Relaxed structures from a DFT study of SiHBr3 adsorbed on Si/Ti-terminated C54-TiSi2(131) (axes a < b < c)

They can include metastable forms and reference structures, such as a clean host or a free molecule. Learned potentials proposed many of the starting structures, and made any amorphous part.

A slab (Br3HSi49Ti24), relaxed in rev-vdW-DF2 with the first 36 atoms held:
77
Lattice="11.2998 0 0 -0.3276 9.7828 0 0 0 25" pbc="T T F"
Ti 2.534 0.134 6.02
Si -0.004 1.211 6
Si 8.731 2.317 6.04
Ti 6.192 3.394 6.02
Si 3.653 4.472 6
Si 1.088 5.578 6.04
Ti 9.849 6.655 6.02
Si 7.311 7.733 6
Si 4.746 8.839 6.04
Si 6.667 0.95 6.575
Si 4.103 2.057 6.615
Ti 1.564 3.134 6.596
Si 10.325 4.211 6.575
Si 7.76 5.317 6.615
Ti 5.221 6.395 6.596
Si 2.682 7.472 6.575
Si 0.117 8.578 6.615
Ti 8.879 9.656 6.596
Si 4.083 0.167 8.302
Si 1.518 1.274 8.342
Ti 10.279 2.351 8.322
Si 7.74 3.428 8.302
Si 5.175 4.535 8.342
Ti 2.636 5.612 8.322
Si 0.098 6.689 8.302
Si 8.832 7.796 8.342
Ti 6.294 8.873 8.322
Si 8.189 1.013 8.918
Ti 5.651 2.09 8.898
Si 3.112 3.168 8.878
Si 0.547 4.274 8.918
Ti 9.308 5.351 8.898
Si 6.769 6.428 8.878
Si 4.204 7.535 8.918
Ti 1.666 8.612 8.898
Si 10.427 9.69 8.878
Si 0.522 2.385 10.626
Si 4.171 5.649 10.626
Si 7.829 8.914 10.628
Si 5.597 0.264 10.686
Ti 3.048 1.331 10.688
Si 9.265 3.512 10.677
Ti 6.706 4.593 10.672
Si 1.615 6.782 10.685
Ti 10.359 7.855 10.689
Ti 9.74 1.03 11.202
Si 7.222 2.15 11.185
Ti 2.094 4.299 11.202
Si 10.886 5.41 11.191
Ti 5.738 7.57 11.173
Si 3.242 8.668 11.178
Si 4.617 3.265 11.307
Si 8.27 6.521 11.273
Si 0.629 9.779 11.29
Ti 7.13 0.28 12.888
Si 4.694 1.297 12.923
Ti 10.789 3.533 12.888
Si 8.342 4.555 12.863
Si 5.622 5.745 12.943
Ti 3.14 6.805 12.891
Si 0.691 7.795 12.925
Si 1.978 2.474 12.981
Si 9.289 8.986 12.987
Ti 2.563 0 13.448
Si 7.22 7.577 13.44
Si -0.017 1.044 13.495
Si 8.755 2.087 13.458
Ti 6.236 3.292 13.517
Si 3.612 4.318 13.507
Si 1.113 5.346 13.509
Ti 9.85 6.516 13.497
Si 4.776 8.615 13.519
H 9.56 3.438 15.529
Br 6.551 4.019 16.148
Br 9.44 6.501 16.178
Si 8.816 4.303 16.509
Br 9.184 3.818 18.649

A slab (Br3HSi49Ti24), relaxed in rev-vdW-DF2 with the first 36 atoms held:
77
Lattice="11.2998 0 0 -0.3276 9.7828 0 0 0 25" pbc="T T F"
Ti 2.534 0.134 6.02
Si -0.004 1.211 6
Si 8.731 2.317 6.04
Ti 6.192 3.394 6.02
Si 3.653 4.472 6
Si 1.088 5.578 6.04
Ti 9.849 6.655 6.02
Si 7.311 7.733 6
Si 4.746 8.839 6.04
Si 6.667 0.95 6.575
Si 4.103 2.057 6.615
Ti 1.564 3.134 6.596
Si 10.325 4.211 6.575
Si 7.76 5.317 6.615
Ti 5.221 6.395 6.596
Si 2.682 7.472 6.575
Si 0.117 8.578 6.615
Ti 8.879 9.656 6.596
Si 4.083 0.167 8.302
Si 1.518 1.274 8.342
Ti 10.279 2.351 8.322
Si 7.74 3.428 8.302
Si 5.175 4.535 8.342
Ti 2.636 5.612 8.322
Si 0.098 6.689 8.302
Si 8.832 7.796 8.342
Ti 6.294 8.873 8.322
Si 8.189 1.013 8.918
Ti 5.651 2.09 8.898
Si 3.112 3.168 8.878
Si 0.547 4.274 8.918
Ti 9.308 5.351 8.898
Si 6.769 6.428 8.878
Si 4.204 7.535 8.918
Ti 1.666 8.612 8.898
Si 10.427 9.69 8.878
Si 0.522 2.385 10.627
Si 4.171 5.649 10.626
Si 7.828 8.915 10.628
Si 5.597 0.264 10.686
Ti 3.049 1.331 10.688
Si 9.265 3.512 10.677
Ti 6.706 4.593 10.672
Si 1.615 6.782 10.685
Ti 10.359 7.855 10.689
Ti 9.74 1.03 11.202
Si 7.223 2.15 11.185
Ti 2.094 4.299 11.202
Si 10.886 5.41 11.19
Ti 5.738 7.569 11.173
Si 3.242 8.668 11.178
Si 4.616 3.265 11.307
Si 8.269 6.521 11.273
Si 0.63 9.779 11.289
Ti 7.13 0.28 12.888
Si 4.695 1.297 12.922
Ti 10.789 3.533 12.888
Si 8.342 4.555 12.862
Si 5.622 5.746 12.944
Ti 3.141 6.805 12.891
Si 0.691 7.796 12.925
Si 1.978 2.474 12.981
Si 9.289 8.986 12.988
Ti 2.563 0 13.448
Si 7.22 7.577 13.44
Si -0.018 1.045 13.495
Si 8.755 2.086 13.458
Ti 6.235 3.291 13.517
Si 3.613 4.317 13.507
Si 1.113 5.347 13.508
Ti 9.85 6.517 13.495
Si 4.776 8.615 13.52
H 9.563 3.442 15.537
Br 6.552 4.012 16.151
Br 9.438 6.501 16.178
Si 8.816 4.305 16.516
Br 9.182 3.824 18.659

A slab (Br3HSi49Ti24), relaxed in rev-vdW-DF2 with the first 36 atoms held:
77
Lattice="11.2998 0 0 -0.3276 9.7828 0 0 0 25" pbc="T T F"
Ti 2.534 0.134 6.02
Si -0.004 1.211 6
Si 8.731 2.317 6.04
Ti 6.192 3.394 6.02
Si 3.653 4.472 6
Si 1.088 5.578 6.04
Ti 9.849 6.655 6.02
Si 7.311 7.733 6
Si 4.746 8.839 6.04
Si 6.667 0.95 6.575
Si 4.103 2.057 6.615
Ti 1.564 3.134 6.596
Si 10.325 4.211 6.575
Si 7.76 5.317 6.615
Ti 5.221 6.395 6.596
Si 2.682 7.472 6.575
Si 0.117 8.578 6.615
Ti 8.879 9.656 6.596
Si 4.083 0.167 8.302
Si 1.518 1.274 8.342
Ti 10.279 2.351 8.322
Si 7.74 3.428 8.302
Si 5.175 4.535 8.342
Ti 2.636 5.612 8.322
Si 0.098 6.689 8.302
Si 8.832 7.796 8.342
Ti 6.294 8.873 8.322
Si 8.189 1.013 8.918
Ti 5.651 2.09 8.898
Si 3.112 3.168 8.878
Si 0.547 4.274 8.918
Ti 9.308 5.351 8.898
Si 6.769 6.428 8.878
Si 4.204 7.535 8.918
Ti 1.666 8.612 8.898
Si 10.427 9.69 8.878
Si 0.523 2.386 10.622
Si 4.171 5.648 10.624
Si 7.83 8.913 10.63
Si 5.601 0.266 10.692
Ti 3.046 1.331 10.689
Si 9.268 3.511 10.672
Ti 6.706 4.584 10.669
Si 1.616 6.786 10.688
Ti 10.36 7.857 10.681
Ti 9.742 1.035 11.191
Si 7.232 2.148 11.192
Ti 2.089 4.301 11.199
Si 10.886 5.417 11.194
Ti 5.739 7.566 11.202
Si 3.243 8.67 11.182
Si 4.616 3.262 11.296
Si 8.276 6.51 11.272
Si 0.629 9.776 11.28
Ti 7.137 0.29 12.9
Si 4.691 1.3 12.938
Ti 10.797 3.535 12.878
Si 8.345 4.531 12.851
Si 5.622 5.716 12.934
Ti 3.146 6.809 12.895
Si 0.681 7.798 12.937
Si 1.98 2.474 12.974
Si 9.3 9.003 12.978
Ti 2.555 0.002 13.445
Si 7.271 7.587 13.402
Si -0.029 1.052 13.493
Si 8.793 2.071 13.504
Ti 6.234 3.286 13.505
Si 3.594 4.319 13.492
Si 1.106 5.363 13.51
Ti 9.832 6.513 13.509
Si 4.757 8.645 13.525
H 6.559 6.697 15.65
Br 6.699 3.609 16.187
Br 9.533 6.078 16.205
Si 7.284 5.794 16.599
Br 6.963 6.164 18.766

A slab (Br3HSi49Ti24), relaxed in rev-vdW-DF2 with the first 36 atoms held:
77
Lattice="11.2998 0 0 -0.3276 9.7828 0 0 0 25" pbc="T T F"
Ti 2.534 0.134 6.02
Si -0.004 1.211 6
Si 8.731 2.317 6.04
Ti 6.192 3.394 6.02
Si 3.653 4.472 6
Si 1.088 5.578 6.04
Ti 9.849 6.655 6.02
Si 7.311 7.733 6
Si 4.746 8.839 6.04
Si 6.667 0.95 6.575
Si 4.103 2.057 6.615
Ti 1.564 3.134 6.596
Si 10.325 4.211 6.575
Si 7.76 5.317 6.615
Ti 5.221 6.395 6.596
Si 2.682 7.472 6.575
Si 0.117 8.578 6.615
Ti 8.879 9.656 6.596
Si 4.083 0.167 8.302
Si 1.518 1.274 8.342
Ti 10.279 2.351 8.322
Si 7.74 3.428 8.302
Si 5.175 4.535 8.342
Ti 2.636 5.612 8.322
Si 0.098 6.689 8.302
Si 8.832 7.796 8.342
Ti 6.294 8.873 8.322
Si 8.189 1.013 8.918
Ti 5.651 2.09 8.898
Si 3.112 3.168 8.878
Si 0.547 4.274 8.918
Ti 9.308 5.351 8.898
Si 6.769 6.428 8.878
Si 4.204 7.535 8.918
Ti 1.666 8.612 8.898
Si 10.427 9.69 8.878
Si 0.515 2.392 10.629
Si 4.18 5.647 10.622
Si 7.829 8.909 10.624
Si 5.6 0.264 10.688
Ti 3.046 1.335 10.681
Si 9.258 3.527 10.691
Ti 6.704 4.592 10.689
Si 1.625 6.772 10.672
Ti 10.364 7.846 10.669
Ti 9.724 1.044 11.201
Si 7.228 2.148 11.182
Ti 2.1 4.296 11.192
Si 10.889 5.409 11.192
Ti 5.747 7.562 11.199
Si 3.244 8.677 11.194
Si 4.614 3.254 11.281
Si 8.273 6.523 11.295
Si 0.633 9.772 11.272
Ti 7.131 0.287 12.895
Si 4.667 1.276 12.936
Ti 10.794 3.551 12.899
Si 8.349 4.561 12.937
Ti 3.155 6.796 12.878
Si 0.702 7.793 12.852
Si 9.279 8.979 12.935
Si 1.985 2.481 12.978
Si 5.637 5.735 12.974
Si 11.256 1.066 13.404
Ti 6.213 3.263 13.445
Si 8.743 2.122 13.524
Si 3.628 4.313 13.493
Si 1.149 5.334 13.504
Ti 9.89 6.547 13.505
Si 7.252 7.58 13.491
Si 4.764 8.624 13.51
Ti 2.191 9.774 13.508
H 10.551 0.179 15.649
Br 10.352 6.872 16.192
Br 1.894 9.322 16.204
Si 10.944 9.055 16.6
Br 10.623 9.428 18.767

A slab (Br3HSi49Ti24), relaxed in rev-vdW-DF2 with the first 36 atoms held:
77
Lattice="11.2998 0 0 -0.3276 9.7828 0 0 0 25" pbc="T T F"
Ti 2.534 0.134 6.02
Si -0.004 1.211 6
Si 8.731 2.317 6.04
Ti 6.192 3.394 6.02
Si 3.653 4.472 6
Si 1.088 5.578 6.04
Ti 9.849 6.655 6.02
Si 7.311 7.733 6
Si 4.746 8.839 6.04
Si 6.667 0.95 6.575
Si 4.103 2.057 6.615
Ti 1.564 3.134 6.596
Si 10.325 4.211 6.575
Si 7.76 5.317 6.615
Ti 5.221 6.395 6.596
Si 2.682 7.472 6.575
Si 0.117 8.578 6.615
Ti 8.879 9.656 6.596
Si 4.083 0.167 8.302
Si 1.518 1.274 8.342
Ti 10.279 2.351 8.322
Si 7.74 3.428 8.302
Si 5.175 4.535 8.342
Ti 2.636 5.612 8.322
Si 0.098 6.689 8.302
Si 8.832 7.796 8.342
Ti 6.294 8.873 8.322
Si 8.189 1.013 8.918
Ti 5.651 2.09 8.898
Si 3.112 3.168 8.878
Si 0.547 4.274 8.918
Ti 9.308 5.351 8.898
Si 6.769 6.428 8.878
Si 4.204 7.535 8.918
Ti 1.666 8.612 8.898
Si 10.427 9.69 8.878
Ti 3.067 1.317 10.631
Si 0.516 2.383 10.632
Ti 6.702 4.598 10.645
Si 4.174 5.654 10.629
Si 7.837 8.919 10.621
Si 5.597 0.257 10.677
Si 9.249 3.511 10.702
Si 1.615 6.77 10.685
Ti 10.366 7.825 10.665
Si 7.194 2.156 11.189
Ti 2.096 4.293 11.161
Si 10.879 5.373 11.219
Ti 5.745 7.573 11.19
Si 3.251 8.665 11.165
Si 0.66 9.744 11.192
Ti 9.717 1.047 11.293
Si 4.612 3.26 11.284
Si 8.258 6.531 11.254
Si 8.217 4.579 12.819
Ti 7.149 0.276 12.891
Si 4.678 1.284 12.873
Si 2.106 2.442 12.901
Ti 3.163 6.829 12.882
Si 0.682 7.799 12.927
Si 9.239 8.903 12.941
Si 5.642 5.734 12.954
Ti 10.816 3.562 13.094
Si 0.095 0.887 13.296
Si 3.563 4.361 13.429
Si 1.181 5.409 13.442
Ti 2.228 9.774 13.422
Si 7.156 7.588 13.522
Si 4.76 8.659 13.535
Si 8.656 2.17 13.564
Ti 6.145 3.281 13.615
Ti 9.867 6.468 13.623
H 10.027 4.581 14.49
Si 9.367 3.441 15.534
Br 0.42 2.892 15.766
Br 5.824 3.369 15.986
Br 10.031 7.043 15.975
